Relaxed crystal structures

Mg2Pt (Fddd), relaxed in PBE:
{"group": "Fddd", "origin": 2, "cell": {"a": 5.258, "b": 9.805, "c": 17.841}, "sites": [["Pt", "16g", 0.125, 0.125, 0.2524], ["Mg", "16f", 0.125, 0.2816, 0.125], ["Mg", "16g", 0.125, 0.125, 0.5353]]}

Sc2Pt (Fddd), relaxed in PBE:
{"group": "Fddd", "origin": 2, "cell": {"a": 5.52, "b": 9.872, "c": 18.31}, "sites": [["Pt", "16g", 0.125, 0.125, 0.2492], ["Sc", "16f", 0.125, 0.2901, 0.125], ["Sc", "16g", 0.125, 0.125, 0.5371]]}

Sc2Ir (Fddd), relaxed in PBE:
{"group": "Fddd", "origin": 2, "cell": {"a": 5.25, "b": 10.217, "c": 18.145}, "sites": [["Ir", "16g", 0.125, 0.125, 0.2497], ["Sc", "16f", 0.125, 0.2809, 0.125], ["Sc", "16g", 0.125, 0.125, 0.536]]}

Sc2Ni (Fddd), no spin, relaxed in PBE:
{"group": "Fddd", "origin": 2, "cell": {"a": 5.37, "b": 9.552, "c": 17.801}, "sites": [["Ni", "16g", 0.125, 0.125, 0.2493], ["Sc", "16f", 0.125, 0.2889, 0.125], ["Sc", "16g", 0.125, 0.125, 0.5371]]}

ScMgPt (Fddd), relaxed in PBE:
{"group": "Fddd", "origin": 2, "cell": {"a": 5.206, "b": 9.791, "c": 18.864}, "sites": [["Pt", "16g", 0.125, 0.125, 0.251], ["Mg", "16f", 0.125, 0.2866, 0.125], ["Sc", "16g", 0.125, 0.125, 0.5399]]}

ScZrPt (Fddd), relaxed in PBE:
{"group": "Fddd", "origin": 2, "cell": {"a": 5.598, "b": 9.623, "c": 18.33}, "sites": [["Pt", "16g", 0.125, 0.125, 0.249], ["Sc", "16f", 0.125, 0.2961, 0.125], ["Zr", "16g", 0.125, 0.125, 0.542]]}

Yb2Pt (Fddd), relaxed in PBE:
{"group": "Fddd", "origin": 2, "cell": {"a": 5.812, "b": 10.347, "c": 20.04}, "sites": [["Pt", "16g", 0.125, 0.125, 0.2501], ["Yb", "16f", 0.125, 0.2879, 0.125], ["Yb", "16g", 0.125, 0.125, 0.5385]]}

ScZrPt (Fddd), no spin, relaxed in PBE:
{"group": "Fddd", "origin": 2, "cell": {"a": 5.251, "b": 9.651, "c": 19.453}, "sites": [["Pt", "16g", 0.125, 0.125, 0.2502], ["Zr", "16f", 0.125, 0.2892, 0.125], ["Sc", "16g", 0.125, 0.125, 0.5462]]}

MgPtAl (Fddd), no spin, relaxed in PBE:
{"group": "Fddd", "origin": 2, "cell": {"a": 5.328, "b": 9.496, "c": 16.807}, "sites": [["Pt", "16g", 0.125, 0.125, 0.2574], ["Al", "16f", 0.125, 0.2781, 0.125], ["Mg", "16g", 0.125, 0.125, 0.5344]]}

ScHfPt (Fddd), relaxed in PBE:
{"group": "Fddd", "origin": 2, "cell": {"a": 5.572, "b": 9.616, "c": 18.255}, "sites": [["Pt", "16g", 0.125, 0.125, 0.2487], ["Sc", "16f", 0.125, 0.2969, 0.125], ["Hf", "16g", 0.125, 0.125, 0.54]]}
